Relaxed surfaces of RhCuO2 (R-3m)

Miller indices refer to the conventional cell with roughly a = 3.1 Å, c = 17.1 Å. A slab's termination, or an adsorbate's site, needn't be the most stable one. Unless it was free, the lattice is the bulk crystal's, which may come from another functional.

A (01-12) slab (3 Cu, 6 O and 3 Rh atoms), relaxed in r2SCAN:
12
Lattice="3.0855 0 0 0 5.9475 0 0 0 20.5325" pbc="T T F"
O 0 0.446 7.292
Rh 1.543 5.218 7.747
Cu 0 2.13 7.917
O 0 3.92 8.261
O 1.543 5.557 9.711
Cu 1.543 1.373 10.266
Rh 0 4.347 10.266
O 1.543 3.136 10.822
O 0 4.774 12.272
Cu 0 0.616 12.616
Rh 1.543 3.475 12.786
O 0 2.3 13.24

A (01-12) slab with CO added as an adsorbate (1 C, 6 Cu, 13 O and 6 Rh atoms), relaxed in r2SCAN with the first 14 atoms held:
26
Lattice="-6.171 0 0 -3.0855 -5.9475 0 0 0 20.5325" pbc="T T F"
O -6.171 -5.502 6.042
O -3.085 -5.502 6.042
Rh -4.628 -0.729 6.497
Rh -1.543 -0.729 6.497
Cu -6.171 -3.817 6.667
Cu -3.085 -3.817 6.667
O -6.171 -2.028 7.011
O -3.085 -2.028 7.011
O -4.628 -0.39 8.461
O -1.543 -0.39 8.461
Cu -7.714 -4.574 9.016
Cu -4.628 -4.574 9.016
Rh -6.171 -1.601 9.016
Rh -3.085 -1.601 9.016
O -4.628 -2.824 9.606
O -1.543 -2.805 9.572
O -6.173 -1.137 11.013
O -3.084 -1.137 11.013
Cu -6.116 -5.284 11.321
Cu -3.14 -5.284 11.321
Rh -1.543 -2.446 11.521
Rh -4.629 -2.363 11.651
O -6.184 -3.62 11.992
O -3.073 -3.62 11.992
C -4.632 -1.86 13.412
O -4.637 -1.566 14.514

A (01-12) slab (6 Cu, 12 O and 6 Rh atoms), relaxed in HSE06+D4 with the first 14 atoms held:
24
Lattice="-6.171 0 0 -3.0855 -5.9475 0 0 0 20.5325" pbc="T T F"
O -6.171 -5.502 6.042
O -3.085 -5.502 6.042
Rh -4.628 -0.729 6.497
Rh -1.543 -0.729 6.497
Cu -6.171 -3.817 6.667
Cu -3.085 -3.817 6.667
O -6.171 -2.028 7.011
O -3.085 -2.028 7.011
O -4.628 -0.39 8.461
O -1.543 -0.39 8.461
Cu -7.714 -4.574 9.016
Cu -4.628 -4.574 9.016
Rh -6.171 -1.601 9.016
Rh -3.085 -1.601 9.016
O -4.628 -2.793 9.559
O -1.543 -2.793 9.559
O -6.171 -1.206 11.002
O -3.085 -1.206 11.002
Cu -6.171 -5.362 11.385
Cu -3.085 -5.362 11.385
Rh -4.628 -2.485 11.485
Rh -1.543 -2.485 11.485
O -6.171 -3.641 11.934
O -3.085 -3.641 11.934

A (01-12) slab with CO added as an adsorbate (1 C, 6 Cu, 13 O and 6 Rh atoms), relaxed in HSE06+D4 with the first 14 atoms held:
26
Lattice="-6.171 0 0 -3.0855 -5.9475 0 0 0 20.5325" pbc="T T F"
O -6.171 -5.502 6.042
O -3.085 -5.502 6.042
Rh -4.628 -0.729 6.497
Rh -1.543 -0.729 6.497
Cu -6.171 -3.817 6.667
Cu -3.085 -3.817 6.667
O -6.171 -2.028 7.011
O -3.085 -2.028 7.011
O -4.628 -0.39 8.461
O -1.543 -0.39 8.461
Cu -7.714 -4.574 9.016
Cu -4.628 -4.574 9.016
Rh -6.171 -1.601 9.016
Rh -3.085 -1.601 9.016
O -4.628 -2.804 9.577
O -1.543 -2.786 9.562
O -6.167 -1.169 10.998
O -3.089 -1.169 10.998
Cu -6.142 -5.316 11.357
Cu -3.114 -5.316 11.357
Rh -1.543 -2.451 11.477
Rh -4.628 -2.383 11.589
O -6.184 -3.608 11.936
O -3.072 -3.608 11.936
C -4.63 -1.911 13.368
O -4.631 -1.637 14.465
